Relaxed structures: I4/mmm MoSi2(110) on Fm-3m Cu(111)

4 cells of MoSi2(110) on 13 of Cu(111), with [1-1-1] along [3-41]; the film is strained by +0.8% and +0.6% in the plane and −0.1% along its normal. The learned potential PET-MAD placed the film on the substrate, for up to three pairs of terminations. DFT then relaxed up to 6 Å on each side of the interface, with the rest of the substrate held and the rest of the film rigid, and the same atoms of each slab alone.

The interface (78 Cu, 24 Mo and 48 Si atoms), relaxed in r2SCAN+rVV10:
150
Lattice="-2.5239 8.7432 0 -6.3098 -6.5574 0 0 0 38.4" pbc="T T F"
Cu -6.309 -3.648 7.417
Cu -3.785 -3.648 7.417
Cu -7.571 -1.462 7.417
Cu -5.047 -1.462 7.417
Cu -2.523 -1.462 7.417
Cu -6.309 0.724 7.417
Cu -3.785 0.724 7.417
Cu -1.261 0.724 7.417
Cu -7.571 2.909 7.417
Cu -5.047 2.909 7.417
Cu -2.523 2.909 7.417
Cu -3.785 5.095 7.417
Cu -2.523 7.281 7.417
Cu -6.31 -5.106 9.444
Cu -5.048 -2.92 9.444
Cu -6.31 -0.734 9.444
Cu -3.786 -0.734 9.444
Cu -1.262 -0.734 9.444
Cu -7.572 1.452 9.444
Cu -5.048 1.452 9.444
Cu -2.524 1.452 9.444
Cu -6.31 3.638 9.444
Cu -3.786 3.638 9.444
Cu -1.262 3.638 9.444
Cu -5.048 5.823 9.444
Cu -2.524 5.823 9.444
Cu -5.043 -4.369 11.477
Cu -6.305 -2.184 11.477
Cu -3.781 -2.184 11.477
Cu -7.567 0.002 11.477
Cu -5.043 0.002 11.477
Cu -2.519 0.002 11.477
Cu -8.829 2.188 11.477
Cu -6.305 2.188 11.477
Cu -3.781 2.188 11.477
Cu -1.257 2.188 11.477
Cu -5.043 4.374 11.477
Cu -2.519 4.374 11.477
Cu -3.781 6.559 11.477
Cu -6.303 -3.626 13.528
Cu -3.79 -3.609 13.515
Cu -7.576 -1.442 13.523
Cu -5.058 -1.436 13.546
Cu -2.521 -1.444 13.536
Cu -6.312 0.74 13.519
Cu -3.764 0.739 13.519
Cu -1.253 0.746 13.55
Cu -7.568 2.932 13.519
Cu -5.051 2.919 13.521
Cu -2.524 2.919 13.523
Cu -3.788 5.102 13.543
Cu -2.546 7.287 13.518
Cu -5.007 1.424 15.534
Cu -7.63 1.47 15.522
Cu -6.286 3.727 15.536
Cu -1.264 3.66 15.546
Cu -6.264 -5.051 15.595
Cu -5.045 -2.871 15.607
Cu -6.349 -0.683 15.604
Cu -3.788 -0.709 15.588
Cu -1.255 -0.685 15.605
Cu -2.505 1.479 15.619
Cu -3.791 3.609 15.586
Cu -5.032 5.845 15.596
Cu -2.531 5.84 15.593
Cu -6.314 2.202 17.347
Cu -6.365 -2.178 17.608
Cu -3.733 -2.17 17.618
Cu -2.57 -0.02 17.631
Cu -1.229 2.243 17.619
Cu -2.518 4.344 17.582
Cu -3.792 6.629 17.601
Cu -6.264 -6.368 17.741
Cu -4.883 -4.289 17.73
Cu -5.214 -0.049 17.741
Cu -7.704 0.139 17.725
Cu -3.835 2.029 17.732
Cu -4.926 4.267 17.737
Si -2.53 -1.428 19.717
Si -1.268 3.648 19.708
Si -5.76 -4.746 19.83
Si -4.346 0.415 19.838
Mo -6.314 2.203 19.808
Si -3.772 3.017 19.846
Si -2.547 7.944 19.847
Mo -5.055 -2.168 19.902
Si -6.909 -0.391 19.851
Mo -1.897 1.11 19.914
Si -5.725 4.795 19.855
Mo -3.161 5.48 19.893
Si -5.382 1.307 22.04
Si -7.25 3.098 22.039
Mo -6.626 -3.806 22.084
Si -4.121 -3.067 22.076
Si -5.985 -1.269 22.076
Mo -3.479 -0.53 22.086
Si -0.965 0.2 22.071
Mo -7.885 0.564 22.088
Si -2.831 2.021 22.071
Mo -4.747 3.841 22.088
Si -2.218 4.578 22.058
Si -4.103 6.384 22.059
Si -5.693 -4.712 24.315
Mo -5.053 -2.168 24.335
Si -2.538 -1.431 24.326
Si -6.956 -0.339 24.327
Si -4.412 0.375 24.316
Mo -1.898 1.11 24.33
Mo -6.316 2.202 24.33
Si -3.805 2.94 24.322
Si -1.257 3.651 24.325
Si -5.675 4.743 24.327
Mo -3.161 5.481 24.33
Si -2.517 8.021 24.322
Mo -6.63 -3.808 26.579
Si -4.118 -3.068 26.579
Si -5.991 -1.27 26.579
Mo -3.476 -0.53 26.579
Si -0.963 0.21 26.579
Mo -7.893 0.563 26.579
Si -5.38 1.303 26.579
Si -2.836 2.009 26.579
Si -7.253 3.102 26.579
Mo -4.738 3.842 26.579
Si -2.225 4.582 26.579
Si -4.098 6.381 26.579
Si -5.693 -4.708 28.839
Mo -5.05 -2.168 28.797
Si -2.538 -1.43 28.839
Si -6.955 -0.337 28.839
Si -4.41 0.373 28.839
Mo -1.895 1.111 28.797
Mo -6.312 2.204 28.797
Si -3.8 2.942 28.839
Si -1.256 3.651 28.839
Si -5.672 4.744 28.839
Mo -3.157 5.482 28.797
Si -2.518 8.023 28.839
Mo -6.623 -3.804 30.976
Mo -3.468 -0.525 30.976
Mo -7.885 0.568 30.976
Mo -4.73 3.847 30.976
Si -4.116 -3.06 31.059
Si -5.977 -1.266 31.061
Si -0.961 0.219 31.059
Si -5.378 1.312 31.059
Si -2.822 2.012 31.061
Si -7.239 3.105 31.061
Si -2.223 4.591 31.059
Si -4.084 6.384 31.061

The strained slab of I4/mmm MoSi2(110) alone (24 Mo and 48 Si atoms), relaxed in r2SCAN+rVV10:
72
Lattice="-2.5239 8.7432 0 -6.3098 -6.5574 0 0 0 25.6" pbc="T T F"
Si -5.713 -4.684 7.163
Si -2.558 -1.405 7.163
Si -6.975 -0.313 7.163
Si -4.395 0.34 7.163
Si -3.82 2.966 7.163
Si -1.24 3.619 7.163
Si -5.657 4.711 7.163
Si -2.502 7.99 7.163
Mo -5.054 -2.172 7.252
Mo -1.899 1.106 7.252
Mo -6.316 2.199 7.252
Mo -3.161 5.478 7.252
Mo -6.632 -3.812 9.434
Si -4.121 -3.07 9.39
Si -5.988 -1.275 9.389
Mo -3.477 -0.533 9.434
Si -0.966 0.209 9.39
Mo -7.894 0.56 9.434
Si -5.383 1.302 9.39
Si -2.833 2.003 9.389
Si -7.25 3.096 9.389
Mo -4.739 3.839 9.434
Si -2.228 4.581 9.39
Si -4.095 6.375 9.389
Si -5.692 -4.717 11.666
Mo -5.055 -2.172 11.669
Si -2.537 -1.438 11.666
Si -6.954 -0.346 11.666
Si -4.417 0.372 11.666
Mo -1.9 1.106 11.669
Mo -6.317 2.199 11.669
Si -3.799 2.933 11.666
Si -1.262 3.651 11.666
Si -5.679 4.744 11.666
Mo -3.162 5.478 11.669
Si -2.524 8.022 11.666
Mo -6.632 -3.812 13.919
Si -4.12 -3.072 13.919
Si -5.993 -1.273 13.919
Mo -3.477 -0.533 13.919
Si -0.965 0.206 13.919
Mo -7.894 0.559 13.919
Si -5.381 1.299 13.919
Si -2.838 2.005 13.919
Si -7.254 3.098 13.919
Mo -4.739 3.838 13.919
Si -2.227 4.578 13.919
Si -4.1 6.377 13.919
Mo -5.052 -2.172 16.136
Mo -1.897 1.107 16.136
Mo -6.314 2.2 16.136
Mo -3.159 5.478 16.136
Si -5.695 -4.712 16.179
Si -2.54 -1.433 16.179
Si -6.957 -0.34 16.179
Si -4.412 0.369 16.179
Si -3.802 2.938 16.179
Si -1.257 3.648 16.179
Si -5.674 4.741 16.179
Si -2.519 8.019 16.179
Mo -6.625 -3.807 18.315
Mo -3.47 -0.529 18.315
Mo -7.887 0.564 18.315
Mo -4.732 3.843 18.315
Si -4.118 -3.064 18.398
Si -5.979 -1.27 18.4
Si -0.963 0.215 18.398
Si -5.38 1.308 18.398
Si -2.824 2.008 18.4
Si -7.241 3.101 18.4
Si -2.225 4.587 18.398
Si -4.086 6.38 18.4
